Relaxed crystal structures

HgFe2S2 (I4/mmm), relaxed in PBEsol:
{"group": "I4/mmm", "cell": {"a": 3.528, "c": 15.278}, "sites": [["Hg", "2a", 0, 0, 0], ["Fe", "4d", 0, 0.5, 0.25], ["S", "4e", 0, 0, 0.3294]]}

MgFe2B2 (I4/mmm), relaxed in PBEsol:
{"group": "I4/mmm", "cell": {"a": 3.365, "c": 8.62}, "sites": [["Mg", "2a", 0, 0, 0], ["Fe", "4d", 0, 0.5, 0.25], ["B", "4e", 0, 0, 0.3941]]}
